Relaxed surfaces of KHf5Se8 (C2/m)

Miller indices refer to the conventional cell with roughly a = 19.7 Å, b = 3.8 Å, c = 9.6 Å, beta = 104.4°. A slab's termination, or an adsorbate's site, needn't be the most stable one. Unless it was free, the lattice is the bulk crystal's, which may come from another functional.

A (20-1) slab with H added as an adsorbate (1 H, 20 Hf, 4 K and 32 Se atoms), relaxed in RPBE with the first 29 atoms held:
57
Lattice="7.5841 0 0 1.896 11.9428 0 0 0 31.1118" pbc="T T F"
K 1.891 11.728 7.064
Se 3.793 8.939 7.6
Se 7.583 8.935 7.602
Se 3.794 5.169 7.956
Se 7.582 5.171 7.953
Hf 1.9 7.148 8.248
Hf 5.685 7.155 8.246
Se 1.894 1.967 9.014
Se 5.691 1.965 9.027
Hf 1.893 4.47 9.924
Hf 5.69 4.472 9.923
Se 5.687 10.971 10.135
Se 1.897 10.96 10.201
Hf 3.811 9.058 10.437
Hf 7.565 9.061 10.438
Se 1.895 7.13 10.82
Se 5.689 7.118 10.825
Hf 3.784 1.665 10.921
Hf 7.594 1.688 10.942
Se 3.792 4.174 11.808
Se 7.583 4.188 11.82
Hf 1.896 10.928 12.842
Hf 5.688 10.925 12.799
Se 1.9 1.029 12.921
Se 5.685 1.031 12.913
Se 3.795 9.066 13.192
Se 7.581 9.066 13.193
K 1.897 6.188 14.294
K 5.687 6.2 14.318
Se 3.788 3.315 15.425
Se 7.588 3.303 15.427
Se 1.894 11.335 15.683
Se 5.69 11.333 15.686
Hf 1.906 1.425 15.782
Hf 5.678 1.444 15.776
Se 3.83 8.187 16.816
Se 7.547 8.184 16.819
Hf 3.769 10.703 17.665
Hf 7.607 10.698 17.663
Se 1.896 5.249 17.814
Se 5.688 5.222 17.967
Hf 3.783 3.306 18.163
Hf 7.592 3.308 18.164
Se 1.897 1.397 18.446
Se 5.686 1.409 18.424
Hf 1.9 7.905 18.687
Hf 5.683 7.88 18.773
Se 1.897 10.427 19.581
Se 5.686 10.419 19.56
Hf 1.892 5.254 20.389
Hf 5.69 5.247 20.724
Se 3.743 7.256 20.658
Se 7.631 7.259 20.658
Se 3.747 3.414 20.977
Se 7.627 3.41 20.978
K 5.685 0.661 21.611
H 5.69 5.691 22.548

A (20-1) slab with H added as an adsorbate (1 H, 20 Hf, 4 K and 32 Se atoms), relaxed in RPBE with the first 29 atoms held:
57
Lattice="7.5841 0 0 1.896 11.9428 0 0 0 31.1118" pbc="T T F"
K 1.891 11.728 7.064
Se 3.793 8.939 7.6
Se 7.583 8.935 7.602
Se 3.794 5.169 7.956
Se 7.582 5.171 7.953
Hf 1.9 7.148 8.248
Hf 5.685 7.155 8.246
Se 1.894 1.967 9.014
Se 5.691 1.965 9.027
Hf 1.893 4.47 9.924
Hf 5.69 4.472 9.923
Se 5.687 10.971 10.135
Se 1.897 10.96 10.201
Hf 3.811 9.058 10.437
Hf 7.565 9.061 10.438
Se 1.895 7.13 10.82
Se 5.689 7.118 10.825
Hf 3.784 1.665 10.921
Hf 7.594 1.688 10.942
Se 3.792 4.174 11.808
Se 7.583 4.188 11.82
Hf 1.896 10.928 12.842
Hf 5.688 10.925 12.799
Se 1.9 1.029 12.921
Se 5.685 1.031 12.913
Se 3.795 9.066 13.192
Se 7.581 9.066 13.193
K 1.897 6.188 14.294
K 5.687 6.2 14.318
Se 3.787 3.323 15.404
Se 7.589 3.324 15.395
Se 1.88 11.35 15.725
Se 5.705 11.357 15.713
Hf 1.89 1.465 15.818
Hf 5.692 1.496 15.76
Se 7.586 8.067 16.588
Se 3.788 8.209 16.944
Hf 7.567 10.487 17.725
Hf 3.814 10.712 17.718
Se 1.89 5.252 17.787
Se 5.692 5.266 17.779
Hf 7.574 3.298 18.145
Hf 3.797 3.335 18.163
Se 5.683 1.374 18.379
Se 1.896 1.429 18.467
Hf 1.693 7.939 18.728
Hf 5.884 7.948 18.725
H 7.579 8.949 18.977
Se 1.963 10.477 19.634
Se 5.623 10.486 19.662
Hf 5.606 5.177 20.344
Hf 1.978 5.18 20.356
Se 3.789 7.2 20.605
Se 7.583 7.074 20.796
Se 3.787 3.357 21.013
Se 7.581 3.451 20.967
K 5.764 0.635 21.542

A (20-1) slab with S added as an adsorbate (20 Hf, 4 K, 1 S and 32 Se atoms), relaxed in RPBE with the first 29 atoms held:
57
Lattice="7.5841 0 0 1.896 11.9428 0 0 0 31.1118" pbc="T T F"
K 1.891 11.728 7.064
Se 3.793 8.939 7.6
Se 7.583 8.935 7.602
Se 3.794 5.169 7.956
Se 7.582 5.171 7.953
Hf 1.9 7.148 8.248
Hf 5.685 7.155 8.246
Se 1.894 1.967 9.014
Se 5.691 1.965 9.027
Hf 1.893 4.47 9.924
Hf 5.69 4.472 9.923
Se 5.687 10.971 10.135
Se 1.897 10.96 10.201
Hf 3.811 9.058 10.437
Hf 7.565 9.061 10.438
Se 1.895 7.13 10.82
Se 5.689 7.118 10.825
Hf 3.784 1.665 10.921
Hf 7.594 1.688 10.942
Se 3.792 4.174 11.808
Se 7.583 4.188 11.82
Hf 1.896 10.928 12.842
Hf 5.688 10.925 12.799
Se 1.9 1.029 12.921
Se 5.685 1.031 12.913
Se 3.795 9.066 13.192
Se 7.581 9.066 13.193
K 1.897 6.188 14.294
K 5.687 6.2 14.318
Se 3.787 3.306 15.426
Se 7.587 3.275 15.439
Hf 1.92 1.386 15.746
Se 1.888 11.316 15.677
Se 5.692 11.304 15.692
Hf 5.662 1.423 15.778
Se 3.854 8.167 16.83
Se 7.532 8.176 16.842
Hf 3.726 10.685 17.664
Hf 7.643 10.7 17.681
Se 1.899 5.247 17.831
Se 5.684 5.215 18.113
Hf 3.795 3.304 18.16
Hf 7.575 3.324 18.167
Se 1.892 1.398 18.408
Se 5.688 1.406 18.439
Hf 1.907 7.914 18.684
Hf 5.687 7.875 18.809
Se 5.679 10.427 19.527
Se 1.899 10.432 19.613
Hf 1.896 5.267 20.413
Se 3.743 7.296 20.692
Se 7.636 7.298 20.692
Se 3.727 3.428 20.932
Se 7.649 3.427 20.933
Hf 5.688 5.302 21.184
K 5.688 0.765 21.767
S 5.689 5.499 23.424

A (20-1) slab with S added as an adsorbate (20 Hf, 4 K, 1 S and 32 Se atoms), relaxed in RPBE with the first 29 atoms held:
57
Lattice="7.5841 0 0 1.896 11.9428 0 0 0 31.1118" pbc="T T F"
K 1.891 11.728 7.064
Se 3.793 8.939 7.6
Se 7.583 8.935 7.602
Se 3.794 5.169 7.956
Se 7.582 5.171 7.953
Hf 1.9 7.148 8.248
Hf 5.685 7.155 8.246
Se 1.894 1.967 9.014
Se 5.691 1.965 9.027
Hf 1.893 4.47 9.924
Hf 5.69 4.472 9.923
Se 5.687 10.971 10.135
Se 1.897 10.96 10.201
Hf 3.811 9.058 10.437
Hf 7.565 9.061 10.438
Se 1.895 7.13 10.82
Se 5.689 7.118 10.825
Hf 3.784 1.665 10.921
Hf 7.594 1.688 10.942
Se 3.792 4.174 11.808
Se 7.583 4.188 11.82
Hf 1.896 10.928 12.842
Hf 5.688 10.925 12.799
Se 1.9 1.029 12.921
Se 5.685 1.031 12.913
Se 3.795 9.066 13.192
Se 7.581 9.066 13.193
K 1.897 6.188 14.294
K 5.687 6.2 14.318
Se 3.792 3.218 15.545
Se 7.58 3.272 15.572
Hf 5.692 1.34 15.735
Se 1.896 11.251 15.674
Se 5.692 11.257 15.663
Hf 1.889 1.348 15.758
Se 7.584 8.06 16.792
Se 3.793 8.1 16.859
Hf 7.565 10.586 17.639
Hf 3.827 10.651 17.638
Se 1.906 5.161 18.187
Se 5.665 5.164 18.176
Hf 7.582 3.244 18.337
Hf 3.784 3.306 18.346
Se 1.851 1.332 18.409
Se 5.718 1.324 18.374
Hf 1.835 7.853 18.764
Hf 5.75 7.86 18.773
Se 1.906 10.395 19.516
Se 5.695 10.411 19.549
Se 3.79 7.444 20.53
Se 7.586 7.117 20.752
Se 3.762 2.863 20.891
Hf 2.21 5.174 20.923
Hf 5.367 5.165 20.909
Se 7.578 3.5 21.078
K 5.991 0.527 21.673
S 3.8 5.329 22.86

A (20-1) slab (20 Hf, 4 K and 32 Se atoms), relaxed in RPBE with the first 29 atoms held:
56
Lattice="7.5841 0 0 1.896 11.9428 0 0 0 31.1118" pbc="T T F"
K 1.891 11.728 7.064
Se 3.793 8.939 7.6
Se 7.583 8.935 7.602
Se 3.794 5.169 7.956
Se 7.582 5.171 7.953
Hf 1.9 7.148 8.248
Hf 5.685 7.155 8.246
Se 1.894 1.967 9.014
Se 5.691 1.965 9.027
Hf 1.893 4.47 9.924
Hf 5.69 4.472 9.923
Se 5.687 10.971 10.135
Se 1.897 10.96 10.201
Hf 3.811 9.058 10.437
Hf 7.565 9.061 10.438
Se 1.895 7.13 10.82
Se 5.689 7.118 10.825
Hf 3.784 1.665 10.921
Hf 7.594 1.688 10.942
Se 3.792 4.174 11.808
Se 7.583 4.188 11.82
Hf 1.896 10.928 12.842
Hf 5.688 10.925 12.799
Se 1.9 1.029 12.921
Se 5.685 1.031 12.913
Se 3.795 9.066 13.192
Se 7.581 9.066 13.193
K 1.897 6.188 14.294
K 5.687 6.2 14.318
Se 3.789 3.313 15.428
Se 7.588 3.313 15.428
Se 1.899 11.345 15.701
Se 5.686 11.346 15.693
Hf 1.896 1.446 15.81
Hf 5.688 1.447 15.77
Se 3.792 8.199 16.807
Se 7.584 8.185 16.799
Hf 3.802 10.71 17.688
Hf 7.575 10.69 17.669
Se 5.689 5.244 17.806
Se 1.896 5.263 17.797
Hf 3.769 3.316 18.179
Hf 7.608 3.316 18.18
Se 5.687 1.417 18.412
Se 1.897 1.4 18.474
Hf 1.896 7.904 18.696
Hf 5.688 7.907 18.696
Se 1.894 10.413 19.585
Se 5.69 10.411 19.599
Hf 1.899 5.226 20.376
Hf 5.685 5.235 20.377
Se 3.788 7.211 20.663
Se 7.587 7.209 20.664
Se 3.791 3.438 21.014
Se 7.585 3.442 21.014
K 5.688 0.646 21.547
